Relaxed crystal structures

Be2PN3 (Imm2), relaxed in HSE06:
{"group": "Imm2", "cell": {"a": 2.771, "b": 8.398, "c": 3.969}, "sites": [["Be", "4d", 0, 0.3281, 0], ["P", "2a", 0, 0, -0.0292], ["N", "2b", 0, 0.5, 0.7219], ["N", "4d", 0, 0.1605, 0.7504]]}

GaAl2N3 (I-4m2), relaxed in HSE06:
{"group": "I-4m2", "cell": {"a": 3.122, "c": 13.194}, "sites": [["Ga", "2a", 0, 0, 0], ["Al", "4e", 0, 0, 0.3316], ["N", "4f", 0, 0.5, 0.0877], ["N", "2d", 0, 0.5, 0.75]]}

Be2AsN3 (Imm2), relaxed in HSE06:
{"group": "Imm2", "cell": {"a": 2.897, "b": 8.674, "c": 4.057}, "sites": [["Be", "4d", 0, 0.3261, 0], ["As", "2a", 0, 0, -0.0241], ["N", "2b", 0, 0.5, 0.7517], ["N", "4d", 0, 0.1695, 0.7381]]}

Be2PN3 (Cc), relaxed in HSE06:
{"group": "Cc", "cell": {"a": 4.837, "b": 8.42, "c": 4.805, "beta": 108.91}, "sites": [["P", "4a", 0, 0.0881, 0], ["Be", "4a", -0.0213, 0.416, -0.0146], ["Be", "4a", -0.0075, 0.7445, -0.0165], ["N", "4a", 0.3514, 0.0834, 0.1077], ["N", "4a", 0.3669, 0.742, 0.1068], ["N", "4a", 0.3729, 0.4253, 0.1287]]}

AlB2N3 (Imm2), relaxed in HSE06:
{"group": "Imm2", "cell": {"a": 2.711, "b": 8.15, "c": 3.902}, "sites": [["B", "4d", 0, 0.3292, -0.01], ["Al", "2a", 0, 0, -0.0034], ["N", "2b", 0, 0.5, 0.8064], ["N", "4d", 0, 0.1863, 0.7192]]}

CuSi2N3 (Imm2), relaxed in HSE06:
{"group": "Imm2", "cell": {"a": 2.935, "b": 9.109, "c": 4.374}, "sites": [["Si", "4d", 0, 0.3349, 0], ["Cu", "2a", 0, 0, -0.0055], ["N", "2b", 0, 0.5, 0.8311], ["N", "4d", 0, 0.1943, 0.7192]]}
